Relaxed structures from a DFT study of B in place of Al at the 180° domain wall on (10-10) in wurtzite AlN

They can include metastable forms and reference structures, such as a clean host or a free molecule. Learned potentials proposed many of the starting structures, and made any amorphous part.

The defect with the wall at one place (Al107BN108), relaxed in r2SCAN+rVV10:
216
Lattice="9.6921 0 0 0 9.6836 0 0.0002 1.6141 25.2301" pbc="T T T"
N 2.702 2.332 0.972
Al 4.638 2.332 0.98
N 7.549 2.332 0.972
Al 9.484 2.332 0.982
N 2.702 5.559 0.972
Al 4.638 5.559 0.98
N 7.549 5.559 0.972
Al 9.484 5.559 0.981
N 2.702 8.787 0.971
Al 4.638 8.788 0.979
N 7.549 8.787 0.971
Al 9.484 8.788 0.98
N 0.294 0.718 1.898
Al 2.197 0.718 1.885
N 5.141 0.718 1.895
Al 7.044 0.718 1.885
N 0.294 3.946 1.9
Al 2.197 3.946 1.887
N 5.14 3.946 1.897
Al 7.044 3.946 1.887
N 0.294 7.174 1.897
Al 2.197 7.174 1.885
N 5.141 7.173 1.895
Al 7.044 7.174 1.885
N 2.715 0.717 3.758
Al 4.62 0.717 3.763
N 7.561 0.717 3.757
Al 9.466 0.717 3.767
N 2.714 3.946 3.761
Al 4.619 3.946 3.765
N 7.562 3.946 3.76
Al 9.467 3.946 3.771
N 2.715 7.174 3.758
Al 4.62 7.174 3.763
N 7.561 7.174 3.757
Al 9.466 7.175 3.766
N 0.292 2.328 4.701
Al 2.2 2.329 4.694
N 5.138 2.331 4.694
Al 7.047 2.331 4.692
N 0.293 5.563 4.701
Al 2.2 5.562 4.694
N 5.138 5.561 4.694
Al 7.047 5.561 4.692
N 0.292 8.787 4.7
Al 2.2 8.787 4.692
N 5.139 8.787 4.692
Al 7.047 8.787 4.691
N 2.714 2.327 6.563
Al 4.622 2.329 6.561
N 7.564 2.329 6.558
Al 9.471 2.325 6.571
N 2.714 5.565 6.563
Al 4.622 5.563 6.561
N 7.564 5.563 6.558
Al 9.471 5.567 6.571
N 2.718 8.787 6.557
Al 4.624 8.787 6.559
N 7.562 8.787 6.558
Al 9.468 8.787 6.571
N 0.294 0.704 7.522
Al 2.2 0.71 7.5
N 5.14 0.716 7.495
Al 7.048 0.717 7.493
N 0.295 3.946 7.49
Al 2.2 3.946 7.489
N 5.14 3.946 7.486
Al 7.046 3.946 7.485
N 0.294 7.187 7.522
Al 2.2 7.182 7.5
N 5.14 7.176 7.495
Al 7.048 7.175 7.493
N 7.562 3.946 9.349
N 2.71 0.697 9.367
Al 4.629 0.703 9.364
N 7.571 0.722 9.354
Al 9.469 0.71 9.406
N 2.721 3.946 9.352
Al 4.626 3.946 9.351
Al 9.47 3.946 9.351
N 2.71 7.195 9.367
Al 4.629 7.188 9.364
N 7.571 7.169 9.354
Al 9.469 7.182 9.406
N 0.304 2.337 10.274
Al 2.205 2.328 10.275
N 5.136 2.329 10.28
Al 7.04 2.332 10.275
N 0.304 5.555 10.274
Al 2.205 5.563 10.275
N 5.136 5.563 10.28
Al 7.04 5.559 10.275
Al 2.158 8.788 10.332
N 5.194 8.787 10.295
Al 7.105 8.787 10.287
N 0.234 8.787 10.479
N 2.71 2.309 12.145
N 7.581 2.336 12.132
Al 9.472 2.296 12.121
N 2.711 5.583 12.145
N 7.581 5.556 12.132
Al 9.472 5.595 12.121
N 2.772 8.787 12.136
Al 4.647 8.787 12.146
N 7.771 8.787 12.134
B 9.368 8.788 12.137
Al 4.628 2.313 12.151
Al 4.628 5.578 12.151
N 0.214 7.353 12.948
N 0.214 10.222 12.948
N 0.286 3.946 13.039
Al 2.221 3.946 13.041
N 5.125 3.946 13.043
Al 7.069 3.946 13.041
Al 2.162 7.223 13.009
N 5.201 7.188 13.033
Al 7.149 7.185 13.043
Al 2.163 10.351 13.009
N 5.201 10.387 13.033
Al 7.149 10.39 13.043
Al 0.334 7.214 14.943
N 2.27 7.178 14.939
Al 0.334 10.361 14.943
N 2.27 10.398 14.939
Al 0.381 3.946 14.971
N 2.315 3.946 14.971
Al 5.216 3.946 14.976
N 7.152 3.946 14.977
Al 5.253 7.179 14.963
N 7.185 7.177 14.983
Al 5.253 10.396 14.963
N 7.185 10.398 14.983
Al 2.807 2.319 15.862
N 4.716 2.319 15.878
Al 7.667 2.335 15.885
N 9.566 2.322 15.867
Al 2.807 5.572 15.862
N 4.716 5.572 15.878
Al 7.667 5.556 15.885
N 9.566 5.57 15.867
Al 2.804 8.788 15.856
N 4.715 8.787 15.876
Al 7.665 8.787 15.904
N 9.557 8.787 15.908
Al 0.396 2.326 17.743
N 2.299 2.328 17.74
Al 5.237 2.329 17.75
Al 0.396 5.566 17.743
N 2.299 5.564 17.74
Al 5.237 5.562 17.75
N 2.303 8.788 17.74
N 7.144 2.332 17.751
N 7.144 5.56 17.751
Al 0.399 8.787 17.76
Al 5.231 8.788 17.753
N 7.137 8.788 17.76
Al 2.812 3.946 18.671
N 4.72 3.946 18.678
Al 7.661 3.946 18.681
N 9.57 3.946 18.672
Al 2.814 7.174 18.677
N 4.721 7.173 18.684
Al 7.659 7.173 18.686
N 9.568 7.173 18.684
Al 2.814 10.401 18.677
N 4.721 10.402 18.684
Al 7.659 10.402 18.686
N 9.568 10.402 18.684
Al 0.393 3.946 20.546
N 2.3 3.946 20.542
Al 5.237 3.946 20.548
N 7.146 3.946 20.548
N 2.3 7.174 20.546
N 2.3 10.401 20.547
Al 0.392 7.173 20.552
Al 5.237 7.173 20.552
N 7.145 7.173 20.552
Al 0.392 10.402 20.552
Al 5.237 10.402 20.552
N 7.145 10.402 20.552
Al 2.818 2.333 21.476
N 4.723 2.333 21.484
Al 7.664 2.333 21.48
N 9.569 2.333 21.483
Al 2.818 5.559 21.476
N 4.723 5.559 21.484
Al 7.664 5.559 21.48
N 9.569 5.558 21.483
Al 2.818 8.788 21.478
N 4.723 8.787 21.485
Al 7.664 8.787 21.481
N 9.569 8.787 21.485
N 2.298 2.332 23.345
N 7.144 2.333 23.348
N 2.297 5.559 23.345
N 7.144 5.559 23.348
N 2.297 8.787 23.346
N 7.144 8.787 23.348
Al 0.395 2.333 23.357
Al 5.24 2.333 23.357
Al 0.395 5.559 23.357
Al 5.24 5.559 23.357
Al 0.395 8.787 23.358
Al 5.241 8.787 23.358
Al 2.8 3.946 24.263
N 4.735 3.946 24.271
Al 7.646 3.946 24.265
N 9.582 3.946 24.273
Al 2.8 7.173 24.263
N 4.735 7.173 24.271
Al 7.646 7.173 24.265
N 9.582 7.173 24.272
Al 2.8 10.402 24.263
N 4.735 10.402 24.271
Al 7.646 10.402 24.264
N 9.582 10.402 24.271

The defect with the wall at one place (Al107BN108), relaxed in r2SCAN+rVV10:
216
Lattice="9.6921 0 0 0 9.6836 0 0.0002 1.6141 25.2301" pbc="T T T"
N 2.702 2.332 0.972
Al 4.637 2.332 0.98
N 7.549 2.332 0.972
Al 9.484 2.332 0.982
N 2.702 5.559 0.972
Al 4.637 5.559 0.98
N 7.549 5.559 0.972
Al 9.484 5.559 0.981
N 2.702 8.788 0.971
Al 4.637 8.788 0.979
N 7.548 8.788 0.971
Al 9.484 8.788 0.98
N 0.294 0.718 1.898
Al 2.196 0.718 1.885
N 5.14 0.718 1.895
Al 7.043 0.718 1.885
N 0.293 3.946 1.901
Al 2.196 3.946 1.887
N 5.14 3.946 1.897
Al 7.043 3.946 1.886
N 0.294 7.174 1.897
Al 2.196 7.174 1.885
N 5.14 7.174 1.895
Al 7.043 7.174 1.885
N 2.713 0.717 3.758
Al 4.618 0.717 3.763
N 7.56 0.717 3.757
Al 9.464 0.717 3.767
N 2.712 3.946 3.762
Al 4.618 3.946 3.766
N 7.56 3.946 3.76
Al 9.465 3.946 3.771
N 2.713 7.174 3.758
Al 4.618 7.174 3.763
N 7.56 7.174 3.757
Al 9.464 7.175 3.766
N 0.291 2.328 4.701
Al 2.198 2.329 4.694
N 5.136 2.331 4.694
Al 7.045 2.33 4.692
N 0.291 5.564 4.701
Al 2.198 5.562 4.694
N 5.136 5.561 4.694
Al 7.045 5.561 4.691
N 0.29 8.787 4.701
Al 2.198 8.787 4.693
N 5.137 8.787 4.693
Al 7.045 8.788 4.691
N 2.711 2.326 6.563
Al 4.619 2.329 6.561
N 7.562 2.329 6.558
Al 9.469 2.324 6.571
N 2.711 5.565 6.563
Al 4.619 5.563 6.561
N 7.562 5.563 6.558
Al 9.469 5.567 6.571
N 2.715 8.788 6.558
Al 4.621 8.787 6.559
N 7.559 8.787 6.558
Al 9.465 8.787 6.571
N 0.291 0.704 7.524
Al 2.197 0.71 7.501
N 5.136 0.716 7.495
Al 7.046 0.717 7.493
N 0.291 3.946 7.49
Al 2.197 3.946 7.489
N 5.137 3.946 7.486
Al 7.044 3.946 7.485
N 0.291 7.188 7.524
Al 2.197 7.182 7.501
N 5.136 7.176 7.495
Al 7.046 7.175 7.493
Al 4.621 3.946 9.35
N 7.558 3.946 9.348
Al 9.466 3.946 9.349
N 2.705 0.696 9.369
Al 4.624 0.703 9.363
N 7.568 0.722 9.353
Al 9.465 0.711 9.406
N 2.717 3.946 9.352
N 2.705 7.195 9.369
Al 4.624 7.188 9.363
N 7.568 7.169 9.353
Al 9.465 7.181 9.406
N 0.299 2.337 10.274
Al 2.203 2.328 10.28
N 5.132 2.329 10.279
Al 7.039 2.333 10.276
N 0.299 5.554 10.274
Al 2.203 5.563 10.28
N 5.132 5.563 10.279
Al 7.039 5.559 10.276
Al 2.154 8.787 10.339
N 5.192 8.787 10.296
Al 7.105 8.787 10.289
N 0.228 8.787 10.487
N 2.704 2.312 12.148
Al 4.625 2.317 12.145
N 7.571 2.334 12.132
Al 9.469 2.295 12.117
N 2.704 5.58 12.148
Al 4.625 5.575 12.145
N 7.571 5.558 12.132
Al 9.469 5.596 12.117
N 2.766 8.787 12.138
Al 4.642 8.787 12.139
N 7.764 8.787 12.136
B 9.367 8.788 12.129
Al 2.151 7.224 13.03
N 0.229 7.347 12.96
N 0.229 10.228 12.96
Al 2.151 10.351 13.03
N 0.292 3.946 13.051
Al 2.196 3.946 13.059
N 5.138 3.946 13.059
Al 7.047 3.946 13.055
N 5.194 7.188 13.055
Al 7.108 7.184 13.053
N 5.194 10.387 13.055
Al 7.108 10.391 13.053
N 2.722 3.946 14.918
Al 4.623 3.946 14.93
N 7.565 3.946 14.92
Al 9.467 3.946 14.915
N 2.712 7.179 14.893
Al 4.625 7.178 14.912
N 7.572 7.181 14.926
Al 9.466 7.216 14.895
N 2.712 10.396 14.893
Al 4.625 10.397 14.912
N 7.572 10.395 14.926
Al 9.466 10.359 14.895
N 0.284 2.314 15.801
Al 2.217 2.325 15.814
N 5.128 2.326 15.834
Al 7.066 2.327 15.829
N 0.284 5.578 15.801
Al 2.217 5.566 15.814
N 5.128 5.565 15.834
Al 7.066 5.564 15.829
N 0.291 8.787 15.843
Al 2.223 8.787 15.827
N 5.119 8.787 15.839
Al 7.055 8.787 15.836
Al 0.375 2.325 17.755
N 2.309 2.329 17.754
Al 5.224 2.33 17.771
N 7.16 2.331 17.765
Al 0.375 5.566 17.755
N 2.309 5.563 17.754
Al 5.224 5.561 17.771
N 7.16 5.561 17.765
Al 0.382 8.788 17.773
N 2.318 8.788 17.765
Al 5.218 8.788 17.776
N 7.153 8.788 17.769
Al 2.815 3.946 18.666
N 4.719 3.946 18.683
Al 7.667 3.946 18.673
N 9.569 3.946 18.671
Al 2.818 7.172 18.675
N 4.72 7.172 18.69
Al 7.665 7.175 18.677
N 9.567 7.174 18.685
Al 2.818 10.403 18.675
N 4.72 10.404 18.69
Al 7.665 10.401 18.677
N 9.567 10.401 18.685
Al 0.396 3.946 20.548
N 2.301 3.946 20.542
N 7.148 3.946 20.546
N 2.301 7.173 20.548
N 7.148 7.173 20.55
N 2.301 10.402 20.548
Al 5.241 3.946 20.553
Al 0.396 7.173 20.555
Al 5.242 7.173 20.558
Al 0.396 10.402 20.555
Al 5.242 10.402 20.558
N 7.148 10.402 20.55
Al 2.819 2.333 21.476
N 4.724 2.333 21.485
Al 7.665 2.333 21.477
N 9.571 2.334 21.483
Al 2.819 5.559 21.476
N 4.724 5.559 21.485
Al 7.665 5.559 21.477
N 9.571 5.558 21.483
Al 2.819 8.787 21.477
N 4.724 8.787 21.486
Al 7.665 8.787 21.479
N 9.571 8.787 21.485
N 2.298 2.333 23.346
N 7.145 2.333 23.347
N 2.298 5.559 23.346
N 7.145 5.559 23.347
N 2.298 8.787 23.347
N 7.144 8.787 23.348
Al 0.396 2.333 23.357
Al 5.242 2.333 23.359
Al 0.396 5.559 23.357
Al 5.242 5.559 23.359
Al 0.396 8.787 23.358
Al 5.242 8.787 23.359
Al 2.8 3.946 24.263
N 4.736 3.946 24.272
Al 7.647 3.946 24.264
N 9.582 3.946 24.272
Al 2.8 7.173 24.263
N 4.735 7.173 24.272
Al 7.647 7.173 24.264
N 9.582 7.173 24.272
Al 2.8 10.402 24.262
N 4.736 10.402 24.271
Al 7.647 10.402 24.263
N 9.582 10.402 24.271
